Relaxed surfaces of CoAlMn2 (P42/mnm)

Miller indices refer to the conventional cell with roughly a = 8.2 Å, c = 3.0 Å. A slab's termination, or an adsorbate's site, needn't be the most stable one. Unless it was free, the lattice is the bulk crystal's, which may come from another functional.

A (100) slab (8 Al, 8 Co and 16 Mn atoms), relaxed in r2SCAN:
32
Lattice="3.024 0 0 0 8.301 0 0 0 28.9477" pbc="T T F"
Mn 1.512 7.288 7.016
Mn 0 1.241 7.19
Al 0 5.117 7.299
Co 1.512 3.19 7.386
Mn 0 7.22 9.18
Mn 1.512 1.016 9.318
Al 0 3.242 9.29
Co 1.512 5.231 9.372
Co 0 1.01 11.324
Mn 0 5.123 11.34
Mn 1.512 3.004 11.438
Al 1.512 7.31 11.387
Al 1.512 0.905 13.326
Mn 1.512 5.214 13.421
Co 0 7.212 13.4
Mn 0 3.105 13.542
Mn 1.512 7.255 15.406
Mn 0 1.063 15.528
Co 1.512 3.061 15.548
Al 0 5.056 15.622
Mn 0 7.153 17.511
Mn 1.512 0.972 17.608
Al 0 3.158 17.561
Co 1.512 5.16 17.625
Co 0 1.078 19.577
Mn 0 5.165 19.631
Al 1.512 7.39 19.658
Mn 1.512 3.068 19.769
Al 1.512 0.963 21.649
Co 0 7.337 21.562
Mn 1.512 5.389 21.758
Mn 0 3.134 21.932

A (221) slab (20 Al, 20 Co and 40 Mn atoms, net moment 3 μB), relaxed in r2SCAN:
80
Lattice="10.2707 0 0 3.5615 9.6334 0 0 0 22.8657" pbc="T T F"
Al 5.836 4.064 6.992
Mn 10.199 1.688 7.108
Mn 7.533 1.798 7.104
Mn 4.299 6.442 7.104
Mn 5.12 8.981 7.108
Co 12.831 8.936 7.201
Al 2.606 1.815 7.284
Mn 11.221 4.096 7.262
Mn 8.578 4.251 7.254
Mn 6.962 6.572 7.254
Co 9.485 6.606 7.32
Al 11.932 6.622 7.26
Al 10.348 8.895 7.26
Mn 7.732 9.104 7.262
Co 5.078 1.78 7.411
Co 3.43 4.145 7.411
Mn 8.435 0.475 9.199
Mn 3.37 7.746 9.199
Mn 5.849 0.586 9.341
Al 4.132 2.878 9.315
Mn 9.416 2.878 9.306
Mn 6.817 3.012 9.322
Mn 2.578 5.283 9.341
Mn 5.189 5.349 9.322
Co 7.691 5.356 9.337
Mn 5.965 7.834 9.306
Co 3.335 0.509 9.394
Al 0.843 0.587 9.412
Co 1.634 2.952 9.394
Al 10.192 5.429 9.367
Al 8.627 7.677 9.367
Co 11.141 7.759 9.396
Al 2.347 1.635 11.409
Mn 7.599 1.628 11.402
Co 10.101 1.701 11.433
Co 5.857 4.079 11.385
Al 8.379 4.174 11.433
Al 6.82 6.411 11.433
Mn 11.848 6.475 11.375
Mn 4.162 6.563 11.402
Co 5.098 8.884 11.433
Mn 10.182 8.867 11.375
Mn 5.017 1.718 11.49
Mn 11.037 4.023 11.464
Mn 3.351 4.11 11.49
Co 9.342 6.506 11.48
Mn 7.6 8.957 11.464
Al 12.852 8.951 11.457
Al 0.524 0.365 13.453
Mn 5.788 0.366 13.525
Co 8.302 0.443 13.472
Co 4.058 2.826 13.47
Al 6.572 2.909 13.499
Al 5.007 5.156 13.499
Co 7.508 5.229 13.528
Mn 10.01 5.236 13.544
Mn 2.351 5.302 13.525
Co 3.295 7.633 13.472
Mn 8.382 7.573 13.544
Mn 9.234 2.752 13.56
Mn 5.783 7.707 13.56
Al 11.067 7.707 13.551
Mn 3.203 0.477 13.667
Mn 1.558 2.839 13.667
Co 5.714 3.979 15.545
Co 11.769 6.44 15.454
Co 10.121 8.805 15.454
Mn 7.467 1.481 15.604
Al 4.851 1.69 15.606
Al 3.267 3.964 15.606
Mn 8.237 4.014 15.612
Mn 6.621 6.334 15.612
Mn 3.978 6.49 15.604
Al 12.593 8.77 15.582
Co 2.368 1.649 15.665
Mn 10.079 1.604 15.758
Mn 10.9 4.143 15.761
Mn 7.666 8.787 15.761
Mn 5 8.898 15.758
Al 9.363 6.521 15.874

A (210) slab (12 Al, 12 Co and 24 Mn atoms, net moment 1 μB), relaxed in r2SCAN:
48
Lattice="3.024 0 0 0 18.5617 0 0 0 24.5761" pbc="T T F"
Mn 0 8.118 7.104
Mn 1.512 3.326 7.255
Al 1.512 12.526 7.328
Al 0 17.045 7.448
Mn 0 1.227 8.029
Mn 1.512 5.992 8.065
Co 0 10.774 8.226
Co 1.512 15.256 8.233
Co 0 4.176 9.003
Mn 1.512 8.95 8.957
Mn 0 13.544 9.143
Co 1.512 18.089 9.091
Mn 0 7.044 9.941
Al 0 16.227 9.94
Al 1.512 2.394 9.967
Mn 1.512 11.599 9.973
Al 1.512 5.001 10.811
Mn 0 0.382 10.879
Al 0 9.712 11.019
Mn 1.512 14.365 11.049
Co 0 3.246 11.788
Co 1.512 7.875 11.782
Mn 0 12.451 11.881
Mn 1.512 17.107 11.916
Mn 1.512 1.455 12.66
Mn 0 6.111 12.695
Co 1.512 10.686 12.794
Co 0 15.316 12.788
Mn 1.512 4.197 13.527
Al 0 8.85 13.557
Mn 0 18.179 13.697
Al 1.512 13.561 13.765
Al 0 2.335 14.636
Mn 1.512 6.963 14.603
Mn 0 11.517 14.635
Al 1.512 16.168 14.609
Mn 0 5.017 15.433
Co 1.512 0.473 15.485
Mn 1.512 9.612 15.619
Co 0 14.386 15.573
Co 1.512 3.306 16.343
Co 0 7.788 16.35
Mn 1.512 12.57 16.511
Mn 0 17.335 16.547
Al 0 1.516 17.128
Al 1.512 6.036 17.248
Mn 1.512 15.235 17.321
Mn 0 10.444 17.472

A (310) slab (16 Al, 16 Co and 32 Mn atoms, net moment 5.2 μB), relaxed in r2SCAN:
64
Lattice="3.024 0 0 0 26.2502 0 0 0 24.8862" pbc="T T F"
Mn 0 12.665 7.19
Mn 0 25.763 7.172
Mn 1.512 10.46 7.657
Mn 1.512 23.501 7.84
Al 1.512 3.873 7.974
Co 1.512 17.204 8.126
Al 0 8.443 8.544
Al 0 15.249 8.469
Co 0 2.021 8.631
Co 0 21.668 8.57
Mn 1.512 0.123 9.105
Co 1.512 6.487 9.141
Al 1.512 19.728 9.07
Mn 1.512 13.215 9.216
Mn 0 11.106 9.725
Mn 0 24.352 9.833
Mn 0 4.69 9.899
Mn 0 17.701 9.887
Co 1.512 9.234 10.434
Al 1.512 22.173 10.406
Mn 1.512 2.633 10.47
Mn 1.512 15.713 10.596
Al 0 7.267 10.947
Co 0 13.796 11.135
Co 0 20.318 11.075
Al 0 0.603 11.245
Al 1.512 11.916 11.81
Mn 1.512 18.474 11.821
Co 1.512 24.921 11.763
Mn 1.512 5.282 11.923
Mn 0 9.768 12.342
Mn 0 23.027 12.421
Mn 0 3.224 12.465
Mn 0 16.483 12.545
Mn 1.512 20.968 12.964
Co 1.512 1.329 13.124
Mn 1.512 7.776 13.065
Al 1.512 14.335 13.076
Al 0 25.647 13.641
Co 0 5.932 13.811
Co 0 12.455 13.751
Al 0 18.983 13.939
Mn 1.512 10.537 14.291
Mn 1.512 23.617 14.416
Al 1.512 4.077 14.481
Co 1.512 17.016 14.452
Mn 0 8.549 14.999
Mn 0 21.56 14.988
Mn 0 1.899 15.053
Mn 0 15.144 15.161
Mn 1.512 13.035 15.67
Co 1.512 19.763 15.745
Al 1.512 6.522 15.816
Mn 1.512 26.127 15.781
Co 0 4.583 16.316
Al 0 17.808 16.342
Co 0 24.229 16.255
Al 0 11.001 16.418
Co 1.512 9.046 16.76
Al 1.512 22.378 16.912
Mn 1.512 2.749 17.046
Mn 1.512 15.79 17.229
Mn 0 0.487 17.714
Mn 0 13.585 17.696
